Relaxed structures from a DFT study of gaseous AlMe(dmae); name: (2-dimethylaminoethoxo)(methyl)aluminium

They can include metastable forms and fragments. An ion may have rearranged or come apart. Learned potentials proposed many of the starting structures.

The neutral form of AlMe(dmae) (1 Al, 5 C, 13 H, 1 N and 1 O atoms, doublet), relaxed in ωB97X-D3(BJ):
21
pbc="F F F"
Al 0.784 -1.491 0.054
C 2.572 -0.789 -0.428
H 2.512 0.018 -1.181
H 3.181 -1.595 -0.872
H 3.134 -0.408 0.441
O -0.318 -1.736 -1.302
C -1.255 -0.734 -1.549
C -0.827 0.559 -0.843
N -0.335 0.219 0.515
C -1.449 -0.146 1.409
C 0.448 1.316 1.1
H -1.342 -0.524 -2.632
H -2.267 -1.037 -1.21
H 0.02 1.004 -1.386
H -1.639 1.307 -0.788
H -2.148 0.702 1.524
H -1.047 -0.427 2.392
H -1.988 -1.011 1.001
H 0.863 0.992 2.065
H 1.28 1.57 0.431
H -0.18 2.21 1.259

The cation of AlMe(dmae) (1 Al, 5 C, 13 H, 1 N and 1 O atoms, charge +1, singlet), relaxed in ωB97X-D3(BJ):
21
pbc="F F F"
Al 0.92 -0.856 -0.572
C 2.683 -1.244 0.043
H 3.351 -0.378 -0.099
H 3.111 -2.096 -0.508
H 2.686 -1.494 1.117
O -0.203 -1.299 -1.751
C -1.447 -0.617 -1.65
C -1.238 0.686 -0.867
N -0.29 0.427 0.27
C -0.974 -0.289 1.384
C 0.33 1.68 0.77
H -1.828 -0.38 -2.655
H -2.19 -1.269 -1.162
H -0.755 1.433 -1.516
H -2.178 1.114 -0.485
H -1.766 0.345 1.81
H -0.244 -0.526 2.171
H -1.426 -1.22 1.014
H 1.036 1.442 1.577
H 0.868 2.18 -0.048
H -0.446 2.359 1.156

The anion of AlMe(dmae) (1 Al, 5 C, 13 H, 1 N and 1 O atoms, charge -1, singlet), relaxed in ωB97X-D3(BJ):
21
pbc="F F F"
Al 0.845 -1.725 0.265
C 2.439 -0.715 -0.577
H 2.222 0.064 -1.338
H 3.049 -1.49 -1.084
H 3.095 -0.27 0.199
O -0.34 -1.833 -1.147
C -1.14 -0.772 -1.51
C -0.701 0.526 -0.811
N -0.341 0.23 0.579
C -1.512 -0.09 1.39
C 0.446 1.289 1.194
H -1.119 -0.579 -2.607
H -2.214 -0.966 -1.269
H 0.203 0.913 -1.301
H -1.491 1.307 -0.867
H -2.216 0.768 1.436
H -1.183 -0.359 2.404
H -2.025 -0.966 0.972
H 0.811 0.943 2.174
H 1.319 1.508 0.564
H -0.147 2.217 1.335
